Relaxed structures: R-3m Bi(01-12) on Cmc21 Zn2PN3(100)

5 cells of Bi(01-12) on 4 of Zn2PN3(100), with [4-3-11] along [001]; the film is strained by +3.4% and −4.5% in the plane and +0.5% along its normal. The learned potential PET-MAD placed the film on the substrate, for up to three pairs of terminations. DFT then relaxed up to 6 Å on each side of the interface, with the rest of the substrate held and the rest of the film rigid, and the same atoms of each slab alone.

The interface (Bi40N96P32Zn64), relaxed in r2SCAN+rVV10:
232
Lattice="9.8398 0 0 0 10.8756 0 0 0 43.2" pbc="T T F"
N 1.988 1.644 6.99
N 6.907 1.644 6.99
N 4.447 3.795 6.991
N 9.367 3.795 6.991
N 1.988 7.082 6.99
N 6.907 7.082 6.99
N 4.447 9.233 6.991
N 9.367 9.233 6.991
Zn 0.092 1.952 7.077
Zn 5.012 1.952 7.077
Zn 2.554 3.486 7.079
Zn 7.474 3.486 7.079
Zn 0.092 7.389 7.077
Zn 5.012 7.389 7.077
Zn 2.554 8.924 7.079
Zn 7.474 8.924 7.079
P 2.394 0.882 8.341
P 7.314 0.882 8.341
P 4.854 4.558 8.341
P 9.774 4.558 8.341
P 2.394 6.32 8.341
P 7.314 6.32 8.341
P 4.854 9.996 8.341
P 9.774 9.996 8.341
N 4.109 0.652 8.36
N 9.029 0.652 8.36
N 1.65 4.788 8.361
N 6.569 4.788 8.361
N 4.109 6.09 8.36
N 9.029 6.09 8.36
N 1.65 10.226 8.361
N 6.569 10.226 8.361
N 1.997 1.648 9.719
N 6.917 1.648 9.719
N 4.457 3.79 9.718
N 9.377 3.79 9.718
N 1.997 7.086 9.719
N 6.917 7.086 9.719
N 4.457 9.228 9.718
N 9.377 9.228 9.718
Zn 0.005 1.855 9.942
Zn 4.925 1.855 9.942
Zn 2.465 3.583 9.942
Zn 7.385 3.583 9.942
Zn 0.005 7.293 9.942
Zn 4.925 7.293 9.942
Zn 2.465 9.021 9.942
Zn 7.385 9.021 9.942
Zn 2.457 0.866 11.491
Zn 7.376 0.866 11.491
Zn 4.915 4.571 11.492
Zn 9.835 4.571 11.492
Zn 2.457 6.304 11.491
Zn 7.376 6.304 11.491
Zn 4.915 10.009 11.492
Zn 9.835 10.009 11.492
N 4.45 1.066 11.696
N 9.37 1.066 11.696
N 1.99 4.371 11.696
N 6.91 4.371 11.696
N 4.45 6.504 11.696
N 9.37 6.504 11.696
N 1.99 9.809 11.696
N 6.91 9.809 11.696
P 4.857 1.851 13.04
P 9.777 1.851 13.04
N 1.639 2.075 13.04
N 6.559 2.075 13.04
N 4.099 3.363 13.04
N 9.019 3.363 13.04
P 2.397 3.587 13.04
P 7.317 3.587 13.04
P 4.857 7.289 13.04
P 9.777 7.289 13.04
N 1.639 7.513 13.04
N 6.559 7.513 13.04
N 4.099 8.8 13.04
N 9.019 8.8 13.04
P 2.397 9.025 13.04
P 7.317 9.025 13.04
N 4.45 1.066 14.383
N 9.37 1.066 14.383
N 1.99 4.371 14.383
N 6.91 4.371 14.383
N 4.45 6.504 14.383
N 9.37 6.504 14.383
N 1.99 9.809 14.383
N 6.91 9.809 14.383
Zn 2.46 0.866 14.573
Zn 7.379 0.866 14.573
Zn -0.001 4.572 14.573
Zn 4.919 4.572 14.573
Zn 2.46 6.303 14.573
Zn 7.379 6.303 14.573
Zn -0.001 10.01 14.573
Zn 4.919 10.01 14.573
Zn -0.001 1.853 16.16
Zn 4.919 1.853 16.16
Zn 2.46 3.584 16.16
Zn 7.379 3.584 16.16
Zn -0.001 7.291 16.16
Zn 4.919 7.291 16.16
Zn 2.46 9.022 16.16
Zn 7.379 9.022 16.16
N 1.99 1.653 16.35
N 6.91 1.653 16.35
N 4.45 3.785 16.35
N 9.37 3.785 16.35
N 1.99 7.09 16.35
N 6.91 7.09 16.35
N 4.45 9.223 16.35
N 9.37 9.223 16.35
N 4.099 0.644 17.694
N 9.019 0.644 17.694
P 2.397 0.868 17.694
P 7.317 0.868 17.694
P 4.857 4.57 17.694
P 9.777 4.57 17.694
N 1.639 4.794 17.694
N 6.559 4.794 17.694
N 4.099 6.082 17.694
N 9.019 6.082 17.694
P 2.397 6.306 17.694
P 7.317 6.306 17.694
P 4.857 10.008 17.694
P 9.777 10.008 17.694
N 1.639 10.232 17.694
N 6.559 10.232 17.694
N 1.986 1.654 19.04
N 6.907 1.655 19.039
N 4.449 3.783 19.04
N 9.365 3.783 19.039
N 1.988 7.09 19.041
N 6.906 7.094 19.037
N 4.444 9.22 19.038
N 9.37 9.22 19.04
Zn 4.919 1.856 19.229
Zn 9.837 1.854 19.23
Zn 2.461 3.581 19.227
Zn 7.376 3.583 19.229
Zn 0.001 7.293 19.231
Zn 4.915 7.291 19.228
Zn 2.455 9.019 19.235
Zn 7.381 9.02 19.221
Zn 2.459 0.857 20.798
Zn 7.374 0.865 20.805
Zn 0.003 4.576 20.796
Zn 4.909 4.571 20.813
Zn 2.45 6.297 20.814
Zn 7.382 6.295 20.788
Zn 4.919 10.013 20.794
Zn 9.835 10.014 20.807
N 4.452 1.076 21
N 9.363 1.074 20.999
N 1.993 4.356 20.995
N 6.903 4.36 21.003
N 4.441 6.508 20.991
N 9.373 6.514 21.004
N 1.983 9.797 21.009
N 6.913 9.803 20.983
N 6.553 7.513 22.334
P 4.844 1.839 22.38
P 9.761 1.843 22.371
N 1.633 2.063 22.354
N 6.557 2.065 22.382
N 4.097 3.363 22.377
N 9.012 3.371 22.361
P 2.385 3.592 22.375
P 7.302 3.592 22.374
P 4.841 7.272 22.364
P 9.763 7.284 22.382
N 1.634 7.5 22.387
N 4.092 8.8 22.353
N 9.02 8.811 22.367
P 2.382 9.027 22.383
P 7.308 9.037 22.358
Zn 2.491 0.809 23.719
N 4.428 1.038 23.708
N 9.362 1.078 23.722
N 1.974 4.364 23.712
N 6.887 4.378 23.713
Zn 0.068 4.642 23.71
Zn 7.393 6.255 23.68
N 4.458 6.506 23.71
N 9.32 6.495 23.713
N 1.983 9.808 23.729
N 6.894 9.807 23.698
Zn 4.973 10.05 23.707
Zn 7.441 0.808 23.778
Zn 4.937 4.608 23.811
Zn 2.528 6.252 23.815
Zn 0.04 10.048 23.796
Bi 7.72 3.822 26.404
Bi 5.752 8.139 26.403
Bi 0.762 2.227 26.524
Bi 3.813 1.588 26.573
Bi 1.902 6.094 26.62
Bi 2.773 8.94 26.591
Bi 6.704 0.112 26.699
Bi 4.679 4.414 26.676
Bi 8.735 6.678 26.655
Bi 9.655 10.257 26.656
Bi 7.74 3.458 29.543
Bi 5.751 7.772 29.545
Bi 6.782 0.597 29.747
Bi 3.768 1.218 29.691
Bi 0.874 2.7 29.654
Bi 1.827 5.567 29.724
Bi 2.851 9.216 29.745
Bi 9.684 9.854 29.711
Bi 4.83 4.912 29.804
Bi 8.722 6.991 29.768
Bi 3.87 1.766 33
Bi 7.806 3.941 33
Bi 1.902 6.116 33
Bi 5.838 8.291 33
Bi 9.774 10.466 33
Bi 6.792 0.306 33.132
Bi 0.888 2.481 33.132
Bi 4.824 4.656 33.132
Bi 8.76 6.831 33.132
Bi 2.856 9.006 33.132
Bi 3.831 1.415 36.052
Bi 7.767 3.59 36.052
Bi 1.863 5.765 36.052
Bi 5.799 7.94 36.052
Bi 9.735 10.115 36.052
Bi 6.827 0.757 36.247
Bi 0.923 2.932 36.247
Bi 4.859 5.107 36.247
Bi 8.795 7.282 36.247
Bi 2.891 9.457 36.247

The strained slab of R-3m Bi(01-12) alone (Bi40), relaxed in r2SCAN+rVV10:
40
Lattice="9.8398 0 0 0 10.8756 0 0 0 23.04" pbc="T T F"
Bi 3.928 1.916 6.624
Bi 7.863 4.091 6.623
Bi 1.96 6.266 6.621
Bi 5.897 8.441 6.62
Bi 9.833 10.616 6.622
Bi 6.837 0.388 6.904
Bi 0.932 2.564 6.904
Bi 4.868 4.74 6.905
Bi 8.804 6.914 6.906
Bi 2.901 9.089 6.905
Bi 3.891 1.509 9.72
Bi 7.827 3.685 9.72
Bi 1.922 5.86 9.718
Bi 5.859 8.035 9.718
Bi 9.795 10.21 9.719
Bi 6.882 0.822 9.977
Bi 0.977 2.997 9.977
Bi 4.914 5.172 9.978
Bi 8.85 7.348 9.979
Bi 2.946 9.522 9.978
Bi 3.928 1.895 13.181
Bi 7.864 4.07 13.181
Bi 1.96 6.245 13.181
Bi 5.896 8.42 13.181
Bi 9.832 10.595 13.181
Bi 6.85 0.435 13.314
Bi 0.946 2.61 13.314
Bi 4.882 4.785 13.314
Bi 8.818 6.96 13.314
Bi 2.914 9.135 13.314
Bi 3.889 1.544 16.234
Bi 7.824 3.719 16.234
Bi 1.921 5.894 16.234
Bi 5.857 8.069 16.234
Bi 9.793 10.244 16.234
Bi 6.885 0.885 16.428
Bi 0.981 3.061 16.428
Bi 4.917 5.236 16.428
Bi 8.852 7.411 16.428
Bi 2.949 9.586 16.428
